Relaxed structures from a DFT study of atomic I adsorbed on Si-terminated MnP-type RhSi(011) (axes b < a < c)

They can include metastable forms and reference structures, such as a clean host or a free molecule. Learned potentials proposed many of the starting structures, and made any amorphous part.

A slab (IRh48Si48), relaxed in rev-vdW-DF2 with the first 48 atoms held:
97
Lattice="13.2151 0 0 -5.5688 11.9845 0 0 0 22.5" pbc="T T F"
Si 12.645 1.027 6
Si 5.431 1.414 6
Si 7.949 4.023 6
Si 0.735 4.41 6
Si 3.253 7.019 6
Si 9.255 7.406 6
Si -1.443 10.016 6
Si 4.559 10.403 6
Rh 10.353 0.718 6.726
Rh 1.421 2.201 6.726
Rh 5.657 3.714 6.726
Rh 9.94 5.197 6.726
Rh 0.961 6.71 6.726
Rh 5.244 8.194 6.726
Rh -3.735 9.707 6.726
Rh 0.548 11.19 6.726
Rh 3.475 0.243 6.992
Rh 7.711 1.756 6.992
Rh -1.221 3.239 6.992
Rh 3.015 4.752 6.992
Rh 7.298 6.235 6.992
Rh -1.681 7.748 6.992
Rh 2.602 9.231 6.992
Rh 6.838 10.744 6.992
Si 3.701 2.543 7.718
Si 9.702 2.93 7.718
Si -0.995 5.539 7.718
Si 5.006 5.926 7.718
Si 7.524 8.535 7.718
Si 0.31 8.922 7.718
Si 2.828 11.531 7.718
Si -4.386 11.918 7.718
Si 0.161 2.173 8.795
Si 6.162 2.559 8.795
Si 8.68 5.169 8.795
Si 1.466 5.556 8.795
Si 3.984 8.165 8.795
Si -3.23 8.552 8.795
Si -0.712 11.161 8.795
Si 5.289 11.548 8.795
Rh 6.848 0.35 9.521
Rh 11.084 1.863 9.521
Rh 2.152 3.346 9.521
Rh 6.388 4.859 9.521
Rh -2.544 6.343 9.521
Rh 1.692 7.856 9.521
Rh 5.975 9.339 9.521
Rh -3.004 10.852 9.521
Rh 4.224 1.395 9.731
Rh 8.438 2.92 9.723
Rh -0.472 4.39 9.716
Rh 3.744 5.917 9.73
Rh 8.048 7.387 9.73
Rh -0.95 8.912 9.731
Rh 3.351 10.382 9.728
Rh 7.566 11.913 9.728
Si 9.13 0.715 10.486
Si 1.926 1.085 10.479
Si 4.428 3.705 10.48
Si 10.449 4.073 10.478
Si -0.268 6.697 10.485
Si 5.752 7.075 10.481
Si 8.252 9.7 10.476
Si 1.056 10.074 10.489
Si 5.625 0.47 11.668
Si 11.665 0.825 11.695
Si 0.918 3.472 11.659
Si 7.013 3.786 11.662
Si 9.445 6.451 11.673
Si 2.314 6.795 11.667
Si 4.74 9.454 11.663
Si -2.374 9.785 11.666
Rh 7.723 1.575 12.24
Rh -1.375 3.183 12.225
Rh 6.838 10.577 12.245
Rh 3.316 0.175 12.255
Rh 3.018 4.582 12.261
Rh 7.141 6.163 12.256
Rh -1.682 7.571 12.263
Rh 2.439 9.164 12.266
Rh 0.709 1.173 12.492
Rh 5.016 2.645 12.498
Rh 9.232 4.147 12.48
Rh 0.323 5.646 12.508
Rh 4.544 7.166 12.503
Rh 8.841 8.637 12.494
Rh -0.153 10.169 12.51
Rh 4.144 11.624 12.473
Si 2.708 2.349 13.037
Si 5.246 4.95 13.041
Si 0.544 7.95 13.046
Si 6.542 8.345 13.037
Si -4.154 10.948 13.031
Si -1.986 5.322 13.061
Si 1.851 11.351 13.066
Si 9.939 1.953 13.252
I 10.314 1.643 15.705

A slab (IRh48Si48), relaxed in rev-vdW-DF2 with the first 48 atoms held:
97
Lattice="13.2151 0 0 -5.5688 11.9845 0 0 0 22.5" pbc="T T F"
Si 12.645 1.027 6
Si 5.431 1.414 6
Si 7.949 4.023 6
Si 0.735 4.41 6
Si 3.253 7.019 6
Si 9.255 7.406 6
Si -1.443 10.016 6
Si 4.559 10.403 6
Rh 10.353 0.718 6.726
Rh 1.421 2.201 6.726
Rh 5.657 3.714 6.726
Rh 9.94 5.197 6.726
Rh 0.961 6.71 6.726
Rh 5.244 8.194 6.726
Rh -3.735 9.707 6.726
Rh 0.548 11.19 6.726
Rh 3.475 0.243 6.992
Rh 7.711 1.756 6.992
Rh -1.221 3.239 6.992
Rh 3.015 4.752 6.992
Rh 7.298 6.235 6.992
Rh -1.681 7.748 6.992
Rh 2.602 9.231 6.992
Rh 6.838 10.744 6.992
Si 3.701 2.543 7.718
Si 9.702 2.93 7.718
Si -0.995 5.539 7.718
Si 5.006 5.926 7.718
Si 7.524 8.535 7.718
Si 0.31 8.922 7.718
Si 2.828 11.531 7.718
Si -4.386 11.918 7.718
Si 0.161 2.173 8.795
Si 6.162 2.559 8.795
Si 8.68 5.169 8.795
Si 1.466 5.556 8.795
Si 3.984 8.165 8.795
Si -3.23 8.552 8.795
Si -0.712 11.161 8.795
Si 5.289 11.548 8.795
Rh 6.848 0.35 9.521
Rh 11.084 1.863 9.521
Rh 2.152 3.346 9.521
Rh 6.388 4.859 9.521
Rh -2.544 6.343 9.521
Rh 1.692 7.856 9.521
Rh 5.975 9.339 9.521
Rh -3.004 10.852 9.521
Rh 4.222 1.396 9.734
Rh 8.441 2.92 9.732
Rh -0.469 4.399 9.742
Rh 3.753 5.923 9.749
Rh 8.044 7.391 9.733
Rh -0.951 8.911 9.73
Rh 7.57 11.908 9.739
Rh 3.344 10.381 9.757
Si 9.12 0.72 10.48
Si 1.932 1.083 10.486
Si 4.431 3.702 10.488
Si 10.447 4.083 10.484
Si -0.291 6.708 10.486
Si 5.745 7.083 10.498
Si 8.254 9.698 10.49
Si 1.042 10.076 10.491
Si 2.293 6.766 11.602
Si 4.776 9.482 11.631
Si 5.62 0.476 11.661
Si 11.717 0.811 11.668
Si 0.928 3.461 11.664
Si 7.006 3.803 11.661
Si 9.434 6.47 11.662
Si -2.369 9.789 11.665
Rh 3.33 0.175 12.272
Rh 7.711 1.597 12.271
Rh -1.374 3.183 12.274
Rh 3.017 4.574 12.266
Rh 7.121 6.179 12.259
Rh -1.691 7.577 12.291
Rh 2.487 9.144 12.283
Rh 6.841 10.58 12.286
Rh 0.727 1.173 12.507
Rh 5.02 2.651 12.513
Rh 9.23 4.174 12.502
Rh 0.325 5.648 12.494
Rh 8.84 8.645 12.514
Rh -0.132 10.15 12.519
Rh 4.142 11.645 12.492
Rh 4.511 7.173 12.585
Si 9.944 1.964 13.036
Si -4.137 10.947 13.047
Si 2.718 2.351 13.061
Si 5.247 4.957 13.06
Si -1.993 5.351 13.051
Si 0.524 7.94 13.088
Si 6.549 8.348 13.056
Si 1.827 11.369 13.056
I 3.011 8.043 14.813
